Relaxed point defects in BaYI5 (P21/m)

Each is one defect in a periodic cell, named by the atoms that it adds and removes. Nearby atoms may have rearranged, and its site needn't be the most stable one. Unless it was free, the lattice is the bulk crystal's, which may come from another functional.

Te in place of one I atom (Ba8I39TeY8, charge -1), relaxed in r2SCAN+rVV10:
56
Lattice="8.6641 -9.2676 -0.0123 8.6641 9.2676 -0.0123 0.2374 0 14.6164" pbc="T T T"
I 15.724 -1.156 0.943
I 7.058 -5.798 0.957
I 7.051 -1.186 0.954
I 7.047 3.497 0.956
I 11.857 -1.138 2.135
I 11.85 3.456 2.139
I 11.855 -5.851 2.176
I 3.187 -1.105 2.192
Ba 9.168 -3.495 2.32
Ba 9.099 1.156 2.332
Ba 9.161 5.807 2.324
Ba 9.133 -8.11 2.37
I 5.623 -3.483 4.266
I 5.753 1.156 4.273
I 14.298 1.158 4.27
I 5.625 5.799 4.264
I 9.235 -5.749 5.034
I 9.298 -1.176 5.037
I 9.296 3.484 5.04
I 9.232 8.066 5.032
Y 12.415 -1.185 5.122
Y 12.413 3.5 5.123
Y 3.727 -1.056 5.223
Y 3.729 3.371 5.221
I 11.556 -3.469 7.115
Te 2.931 1.158 7.084
I 11.566 1.154 7.096
I 11.559 5.78 7.116
I 6.024 -5.797 7.481
I 6.06 -1.23 7.474
I 14.69 -1.158 7.471
I 6.062 3.54 7.471
Y 5.101 1.155 9.3
Y 13.826 -3.477 9.442
Y 13.844 1.156 9.438
Y 5.164 -3.482 9.456
I 8.283 1.155 9.521
I 8.292 -8.111 9.55
I 8.3 -3.494 9.571
I 8.295 5.805 9.575
I 11.931 -5.753 10.31
I 3.265 -1.205 10.322
I 11.932 -1.147 10.299
I 11.935 3.459 10.305
Ba 8.439 -5.8 12.274
Ba 8.383 -1.151 12.255
Ba 8.378 3.459 12.257
Ba 8.445 8.111 12.273
I 5.703 -3.504 12.447
I 5.68 1.151 12.369
I 14.372 1.152 12.428
I 5.714 5.819 12.444
I 10.506 -3.457 13.617
I 10.476 1.158 13.624
I 10.505 5.767 13.616
I 1.851 1.155 13.653

Te in place of one I atom (Ba8I39TeY8, charge +1), loosely relaxed in r2SCAN+rVV10:
56
Lattice="8.6641 -9.2676 -0.0123 8.6641 9.2676 -0.0123 0.2374 0 14.6164" pbc="T T T"
I 15.636 -1.246 0.906
I 6.939 -1.04 0.921
I 6.97 3.487 0.947
I 7.05 -5.762 0.953
I 3.137 -1.15 1.959
I 11.86 -1.138 2.113
I 11.88 3.474 2.122
Ba 9.025 -3.307 2.192
Ba 9.123 5.737 2.236
Ba 8.978 -8.206 2.29
Ba 9.132 1.199 2.296
I 11.471 -5.742 2.581
I 5.687 1.151 4.113
I 5.719 -3.498 4.24
I 14.359 1.163 4.245
I 5.694 5.752 4.271
Y 3.741 -1.24 4.853
I 9.305 7.99 4.926
I 9.276 -1.182 5.013
I 9.295 3.481 5.014
Y 12.439 -1.181 5.068
Y 12.398 3.457 5.099
Y 3.981 3.38 5.356
I 9.727 -6.713 6.173
I 11.589 -3.441 7.045
I 11.574 1.14 7.044
I 11.61 5.82 7.028
Te 3.159 0.84 7.063
I 6.024 -5.769 7.445
I 14.733 -1.127 7.421
I 5.824 -0.862 7.426
I 6.146 3.481 7.58
Y 13.869 -3.399 9.424
I 8.179 -3.275 9.43
Y 13.848 1.171 9.415
Y 5.113 -3.445 9.45
I 8.304 -8.131 9.598
I 8.269 1.146 9.635
I 8.329 5.868 9.564
Y 5.157 1.286 9.659
I 11.853 -5.722 10.209
I 11.907 3.489 10.221
I 11.944 -1.122 10.257
I 3.314 -1.127 10.423
Ba 8.415 -5.743 12.218
Ba 8.329 -1.117 12.298
Ba 8.437 3.516 12.288
Ba 8.396 8.131 12.291
I 5.691 -3.533 12.426
I 14.354 1.213 12.401
I 5.683 5.789 12.402
I 5.647 1.301 12.575
I 10.485 -3.416 13.587
I 10.496 1.16 13.615
I 10.525 5.811 13.586
I 1.787 1.225 13.667

Te in place of one I atom (Ba8I39TeY8, atomic moments summing to 0.6 μB), relaxed in r2SCAN+rVV10:
56
Lattice="8.6641 -9.2676 -0.0123 8.6641 9.2676 -0.0123 0.2374 0 14.6164" pbc="T T T"
I 15.724 -1.161 0.941
I 7.056 -5.796 0.955
I 7.041 -1.155 0.971
I 7.037 3.466 0.983
I 11.838 -5.784 2.135
I 3.17 -1.167 2.148
I 11.862 -1.156 2.144
I 11.859 3.467 2.143
Ba 9.137 -8.11 2.33
Ba 9.137 -3.476 2.311
Ba 9.149 1.155 2.306
Ba 9.137 5.789 2.312
I 5.64 -3.501 4.275
I 5.625 1.157 4.292
I 14.307 1.156 4.263
I 5.644 5.815 4.276
I 9.275 -1.157 5.019
I 9.277 3.469 5.018
I 9.278 -5.805 5.07
Y 3.707 -1.203 5.126
Y 12.401 -1.152 5.123
Y 3.707 3.518 5.126
Y 12.399 3.465 5.123
I 9.28 8.12 5.068
Te 3.062 1.157 7.019
I 11.54 -3.445 7.104
I 11.555 1.154 7.104
I 11.542 5.759 7.104
I 6.023 -5.798 7.48
I 6.018 -1.18 7.496
I 14.692 -1.158 7.471
I 6.015 3.494 7.497
Y 13.862 1.155 9.428
I 8.356 -8.111 9.509
Y 5.163 -3.488 9.463
Y 13.826 -3.468 9.452
Y 5.139 1.154 9.48
I 8.283 -3.468 9.555
I 8.256 1.155 9.567
I 8.282 5.779 9.56
I 11.918 -5.779 10.302
I 3.252 -1.178 10.317
I 11.94 -1.143 10.301
I 11.945 3.452 10.304
Ba 8.444 -5.79 12.266
Ba 8.398 -1.157 12.284
Ba 8.389 3.464 12.291
Ba 8.449 8.102 12.264
I 5.699 -3.489 12.447
I 14.41 1.155 12.405
I 5.703 5.803 12.445
I 5.677 1.148 12.47
I 10.51 -3.456 13.625
I 1.847 1.158 13.646
I 10.51 1.156 13.619
I 10.509 5.766 13.623
